Relaxed structures: WSi2N4 on PtSSe

In the stack, the two sheets are strained by up to about 3% to share a cell.

The stack (N52Pt9S9Se9Si26W13), relaxed in r2SCAN+rVV10:
118
Lattice="10.6304 0 0 -5.3152 9.2062 0 0 0 26.9507" pbc="T T F"
S 0 2.048 6.966
S 3.544 2.045 6.965
S 7.089 2.046 6.965
S -1.772 5.116 6.967
S 1.771 5.114 6.967
S 5.315 5.115 6.966
S -3.542 8.182 6.965
S 0.001 8.183 6.965
S 3.541 8.181 6.964
Pt -0.001 -0.001 8.218
Pt 7.086 0 8.22
Pt -1.772 3.071 8.222
Pt 1.773 3.07 8.221
Pt 5.316 3.069 8.221
Pt -3.543 6.137 8.222
Pt 0 6.138 8.219
Pt 3.542 6.137 8.222
Pt -1.77 9.205 8.22
Se 1.774 1.019 9.609
Se 5.317 1.021 9.614
Se 8.856 1.025 9.61
Se 0.004 4.097 9.612
Se 3.546 4.09 9.614
Se 7.087 4.094 9.615
Se -1.77 7.159 9.614
Se 1.769 7.161 9.614
Se 5.31 7.159 9.612
N 9.308 0.639 13.022
N 1.535 1.354 13.025
N 4.396 2.061 13.012
N 7.259 2.762 13.012
N -0.512 3.471 13.02
N 2.351 4.184 13.014
N 5.218 4.891 13.009
N -2.553 5.598 13.01
N 0.308 6.306 13.009
N 3.176 7.015 13.011
N 6.039 7.726 13.017
N -1.734 8.436 13.013
N 1.129 9.139 13.01
Si 4.809 0.408 13.483
Si 7.671 1.111 13.487
Si -0.1 1.822 13.494
Si 2.762 2.534 13.489
Si 5.625 3.239 13.484
Si -2.147 3.945 13.486
Si 0.715 4.654 13.486
Si 3.582 5.363 13.484
Si 6.444 6.072 13.485
Si -1.327 6.781 13.482
Si 1.538 7.486 13.481
Si 4.403 8.194 13.489
Si -3.368 8.907 13.49
N 4.809 0.407 15.222
N 7.67 1.114 15.225
N -0.1 1.822 15.229
N 2.764 2.532 15.226
N 5.625 3.239 15.223
N -2.145 3.947 15.224
N 0.718 4.655 15.224
N 3.581 5.363 15.223
N 6.443 6.071 15.224
N -1.326 6.78 15.222
N 1.537 7.487 15.221
N 4.399 8.195 15.226
N -3.369 8.905 15.227
W 0.31 0.17 16.468
W 3.173 0.878 16.466
W 6.034 1.587 16.465
W 8.896 2.295 16.467
W 1.128 3.003 16.467
W 3.99 3.711 16.466
W 6.852 4.419 16.466
W -0.917 5.127 16.465
W 1.945 5.835 16.464
W 4.807 6.543 16.466
W -2.961 7.252 16.466
W -0.099 7.96 16.464
W 2.763 8.668 16.466
N 4.809 0.406 17.707
N 7.669 1.114 17.708
N -0.099 1.823 17.709
N 2.764 2.531 17.708
N 5.625 3.239 17.707
N -2.143 3.948 17.708
N 0.719 4.656 17.707
N 3.581 5.363 17.707
N 6.443 6.072 17.707
N -1.325 6.78 17.706
N 1.536 7.487 17.706
N 4.398 8.196 17.708
N -3.369 8.904 17.708
Si 4.808 0.406 19.446
Si 7.669 1.113 19.447
Si -0.099 1.822 19.448
Si 2.763 2.531 19.447
Si 5.625 3.238 19.447
Si -2.145 3.947 19.447
Si 0.718 4.655 19.447
Si 3.581 5.363 19.446
Si 6.444 6.071 19.447
Si -1.326 6.78 19.446
Si 1.537 7.487 19.446
Si 4.4 8.195 19.447
Si -3.369 8.905 19.447
N 9.305 0.642 19.92
N 1.537 1.351 19.92
N 4.398 2.058 19.919
N 7.26 2.766 19.92
N -0.509 3.475 19.92
N 2.354 4.184 19.919
N 5.217 4.891 19.919
N -2.552 5.599 19.919
N 0.309 6.308 19.919
N 3.173 7.015 19.919
N 6.035 7.724 19.919
N -1.734 8.432 19.919
N 1.128 9.139 19.919
